Relaxed structures from a DFT study of SiF2 adsorbed on bare RuAl(110)

They can include metastable forms and reference structures, such as a clean host or a free molecule. Learned potentials proposed many of the starting structures, and made any amorphous part.

A slab (Al32F2Ru32Si), relaxed in r2SCAN+rVV10 with the first 32 atoms held:
67
Lattice="11.9071 0 0 -5.9535 8.4196 0 0 0 23" pbc="T T F"
Al 1.488 0 5
Al 4.465 0 5
Al 7.442 0 5
Al 10.419 0 5
Ru 0 2.105 5
Ru 2.977 2.105 5
Ru 5.954 2.105 5
Ru 8.93 2.105 5
Al -1.488 4.21 5
Al 1.488 4.21 5
Al 4.465 4.21 5
Al 7.442 4.21 5
Ru -2.977 6.315 5
Ru 0 6.315 5
Ru 2.977 6.315 5
Ru 5.954 6.315 5
Ru 0 0 7.105
Ru 2.977 0 7.105
Ru 5.954 0 7.105
Ru 8.93 0 7.105
Al -1.488 2.105 7.105
Al 1.488 2.105 7.105
Al 4.465 2.105 7.105
Al 7.442 2.105 7.105
Ru -2.977 4.21 7.105
Ru 0 4.21 7.105
Ru 2.977 4.21 7.105
Ru 5.954 4.21 7.105
Al -4.465 6.315 7.105
Al -1.488 6.315 7.105
Al 1.488 6.315 7.105
Al 4.465 6.315 7.105
Al 1.471 0 9.152
Al 4.466 0 9.232
Al 7.459 0 9.152
Al 10.419 0 9.197
Ru 0 2.107 9.194
Ru 2.979 2.106 9.198
Ru 5.953 2.107 9.2
Ru 8.93 2.107 9.193
Al -1.488 4.203 9.184
Al 1.488 4.21 9.195
Al 4.465 4.216 9.184
Al 7.442 4.21 9.195
Ru -2.976 6.312 9.2
Ru -0.002 6.313 9.199
Ru 2.976 6.312 9.194
Ru 5.954 6.312 9.193
Ru 8.87 0.001 11.282
Al 1.492 2.135 11.3
Al 4.463 2.099 11.263
Al 7.441 2.139 11.301
Al 10.418 2.059 11.292
Ru -2.957 4.2 11.285
Ru -0.018 4.197 11.285
Ru 2.995 4.221 11.285
Ru 5.934 4.22 11.286
Al -1.485 6.32 11.263
Al 1.485 6.281 11.3
Al 7.443 6.282 11.301
Al 4.464 6.36 11.292
Ru -5.895 8.418 11.283
Ru 2.929 0 11.357
Ru 6.004 0 11.359
Si 4.466 -0.001 13.146
F 4.473 1.228 14.182
F -1.496 7.19 14.181

A slab (Al32F2Ru32Si), relaxed in r2SCAN+rVV10 with the first 32 atoms held:
67
Lattice="11.9071 0 0 -5.9535 8.4196 0 0 0 23" pbc="T T F"
Al 1.488 0 5
Al 4.465 0 5
Al 7.442 0 5
Al 10.419 0 5
Ru 0 2.105 5
Ru 2.977 2.105 5
Ru 5.954 2.105 5
Ru 8.93 2.105 5
Al -1.488 4.21 5
Al 1.488 4.21 5
Al 4.465 4.21 5
Al 7.442 4.21 5
Ru -2.977 6.315 5
Ru 0 6.315 5
Ru 2.977 6.315 5
Ru 5.954 6.315 5
Ru 0 0 7.105
Ru 2.977 0 7.105
Ru 5.954 0 7.105
Ru 8.93 0 7.105
Al -1.488 2.105 7.105
Al 1.488 2.105 7.105
Al 4.465 2.105 7.105
Al 7.442 2.105 7.105
Ru -2.977 4.21 7.105
Ru 0 4.21 7.105
Ru 2.977 4.21 7.105
Ru 5.954 4.21 7.105
Al -4.465 6.315 7.105
Al -1.488 6.315 7.105
Al 1.488 6.315 7.105
Al 4.465 6.315 7.105
Al 1.488 0 9.195
Al 7.442 0 9.195
Al 10.418 0.006 9.184
Ru 0 2.102 9.193
Ru 2.978 2.102 9.2
Ru 5.952 2.103 9.198
Ru 8.93 2.102 9.194
Al -1.489 4.209 9.197
Al 1.471 4.21 9.152
Al 4.465 4.21 9.232
Al 7.459 4.209 9.152
Ru -2.977 6.317 9.193
Ru 0 6.316 9.194
Ru 2.979 6.316 9.198
Ru 5.953 6.317 9.2
Al -1.487 8.413 9.184
Ru 8.948 0.012 11.285
Ru 11.887 0.01 11.285
Al 1.49 2.071 11.301
Al 4.468 2.11 11.263
Al 7.438 2.072 11.3
Al -1.489 2.151 11.292
Ru 0.059 4.208 11.282
Ru 8.871 4.211 11.283
Al -4.467 6.349 11.301
Al -1.488 6.269 11.292
Al 1.493 6.346 11.3
Al 4.463 6.308 11.263
Ru -2.957 8.41 11.285
Ru -0.017 8.407 11.286
Ru 2.928 4.209 11.357
Ru 6.003 4.21 11.358
Si 4.464 4.21 13.146
F 4.457 2.98 14.18
F 4.471 5.439 14.18

A slab (Al32F2Ru32Si), relaxed in r2SCAN+rVV10 with the first 32 atoms held:
67
Lattice="11.9071 0 0 -5.9535 8.4196 0 0 0 23" pbc="T T F"
Al 1.488 0 5
Al 4.465 0 5
Al 7.442 0 5
Al 10.419 0 5
Ru 0 2.105 5
Ru 2.977 2.105 5
Ru 5.954 2.105 5
Ru 8.93 2.105 5
Al -1.488 4.21 5
Al 1.488 4.21 5
Al 4.465 4.21 5
Al 7.442 4.21 5
Ru -2.977 6.315 5
Ru 0 6.315 5
Ru 2.977 6.315 5
Ru 5.954 6.315 5
Ru 0 0 7.105
Ru 2.977 0 7.105
Ru 5.954 0 7.105
Ru 8.93 0 7.105
Al -1.488 2.105 7.105
Al 1.488 2.105 7.105
Al 4.465 2.105 7.105
Al 7.442 2.105 7.105
Ru -2.977 4.21 7.105
Ru 0 4.21 7.105
Ru 2.977 4.21 7.105
Ru 5.954 4.21 7.105
Al -4.465 6.315 7.105
Al -1.488 6.315 7.105
Al 1.488 6.315 7.105
Al 4.465 6.315 7.105
Al 1.489 0 9.195
Al 7.442 0.001 9.195
Al 10.418 0.007 9.184
Ru 0 2.103 9.194
Ru 2.978 2.103 9.2
Ru 5.952 2.104 9.198
Ru 8.93 2.104 9.194
Al -1.487 4.21 9.196
Al 1.471 4.21 9.152
Al 4.466 4.21 9.233
Al 7.459 4.21 9.152
Ru -2.977 6.317 9.193
Ru 0 6.318 9.194
Ru 2.979 6.316 9.199
Ru 5.953 6.317 9.2
Al -1.488 8.413 9.184
Ru 8.948 0.011 11.286
Ru 11.887 0.01 11.285
Al 1.49 2.072 11.302
Al 4.468 2.111 11.263
Al 7.438 2.072 11.299
Al -1.49 2.15 11.292
Ru 0.058 4.209 11.283
Ru 8.871 4.211 11.282
Al -4.466 6.349 11.3
Al -1.489 6.269 11.292
Al 1.492 6.346 11.301
Al 4.463 6.308 11.263
Ru -2.957 8.41 11.286
Ru -0.018 8.407 11.285
Ru 2.929 4.21 11.358
Ru 6.005 4.209 11.359
Si 4.468 4.208 13.147
F 4.461 2.978 14.18
F 4.476 5.438 14.182

A slab (Al32F2Ru32Si), relaxed in rev-vdW-DF2 with the first 32 atoms held:
67
Lattice="11.9714 0 0 -5.9857 8.465 0 0 0 23.1242" pbc="T T F"
Al 1.496 0 5.027
Al 4.489 0 5.027
Al 7.482 0 5.027
Al 10.475 0 5.027
Ru 0 2.116 5.027
Ru 2.993 2.116 5.027
Ru 5.986 2.116 5.027
Ru 8.978 2.116 5.027
Al -1.496 4.233 5.027
Al 1.496 4.233 5.027
Al 4.489 4.233 5.027
Al 7.482 4.233 5.027
Ru -2.993 6.349 5.027
Ru 0 6.349 5.027
Ru 2.993 6.349 5.027
Ru 5.986 6.349 5.027
Ru 0 0 7.143
Ru 2.993 0 7.143
Ru 5.986 0 7.143
Ru 8.978 0 7.143
Al -1.496 2.116 7.143
Al 1.496 2.116 7.143
Al 4.489 2.116 7.143
Al 7.482 2.116 7.143
Ru -2.993 4.233 7.143
Ru 0 4.233 7.143
Ru 2.993 4.233 7.143
Ru 5.986 4.233 7.143
Al -4.489 6.349 7.143
Al -1.496 6.349 7.143
Al 1.496 6.349 7.143
Al 4.489 6.349 7.143
Al 1.486 0 9.201
Al 7.492 0 9.201
Al 10.475 0 9.24
Ru 0.001 2.116 9.245
Ru 2.995 2.117 9.245
Ru 5.985 2.118 9.247
Ru 8.978 2.116 9.244
Al -1.496 4.225 9.223
Al 1.496 4.232 9.234
Al 4.489 4.24 9.223
Al 7.482 4.233 9.234
Ru -2.992 6.347 9.247
Ru -0.002 6.348 9.245
Ru 2.992 6.349 9.245
Ru 5.987 6.349 9.244
Al 4.49 0 9.28
Ru 8.916 0.002 11.323
Al 4.487 2.125 11.336
Ru -2.975 4.216 11.321
Ru -0.016 4.212 11.32
Ru 3.009 4.251 11.32
Ru 5.968 4.25 11.321
Al -1.492 6.339 11.336
Ru -5.925 8.463 11.323
Ru 6.025 0.001 11.409
Al 1.51 2.142 11.391
Al 7.472 2.147 11.391
Al 10.475 2.065 11.38
Al 1.483 6.32 11.39
Al 7.493 6.32 11.391
Al 4.488 6.4 11.381
Ru -3.029 8.464 11.407
Si 4.49 -0.001 13.224
F 4.494 1.245 14.265
F -1.501 7.218 14.265

A slab (Al32F2Ru32Si), relaxed in vdW-DF2 with the first 32 atoms held:
67
Lattice="12.2309 0 0 -6.1155 8.6486 0 0 0 23.6256" pbc="T T F"
Al 1.528 0 5.136
Al 4.586 0 5.136
Al 7.644 0 5.136
Al 10.702 0 5.136
Ru 0 2.162 5.136
Ru 3.058 2.162 5.136
Ru 6.116 2.162 5.136
Ru 9.173 2.162 5.136
Al -1.529 4.324 5.136
Al 1.529 4.324 5.136
Al 4.586 4.324 5.136
Al 7.644 4.324 5.136
Ru -3.058 6.487 5.136
Ru 0 6.487 5.136
Ru 3.058 6.487 5.136
Ru 6.116 6.487 5.136
Ru 0 0 7.298
Ru 3.058 0 7.298
Ru 6.116 0 7.298
Ru 9.173 0 7.298
Al -1.528 2.162 7.298
Al 1.529 2.162 7.298
Al 4.586 2.162 7.298
Al 7.644 2.162 7.298
Ru -3.058 4.324 7.298
Ru 0 4.324 7.298
Ru 3.058 4.324 7.298
Ru 6.116 4.324 7.298
Al -4.586 6.487 7.298
Al -1.528 6.487 7.298
Al 1.529 6.487 7.298
Al 4.586 6.487 7.298
Al 1.515 0 9.401
Al 7.658 0 9.4
Al 10.702 0 9.437
Ru 0 2.162 9.441
Ru 3.058 2.159 9.442
Ru 6.117 2.159 9.443
Ru 9.173 2.163 9.44
Al -1.528 4.317 9.423
Al 1.529 4.324 9.433
Al 4.586 4.332 9.423
Al 7.644 4.324 9.433
Ru -3.059 6.489 9.443
Ru 0 6.49 9.442
Ru 3.057 6.486 9.441
Ru 6.116 6.486 9.44
Al 4.587 0 9.49
Ru 9.111 0.003 11.572
Al 10.703 2.109 11.623
Al 1.542 2.186 11.63
Al 4.585 2.187 11.556
Al 7.632 2.19 11.63
Ru -3.044 4.305 11.571
Ru -0.013 4.302 11.57
Ru 3.071 4.345 11.57
Ru 6.102 4.345 11.571
Al -1.526 6.462 11.556
Al 1.516 6.46 11.63
Al 4.584 6.54 11.624
Al 7.657 6.46 11.631
Ru -6.055 8.646 11.572
Ru 3.033 0 11.684
Ru 6.143 0 11.686
Si 4.587 -0.001 13.537
F 4.591 1.259 14.588
F -1.534 7.388 14.587
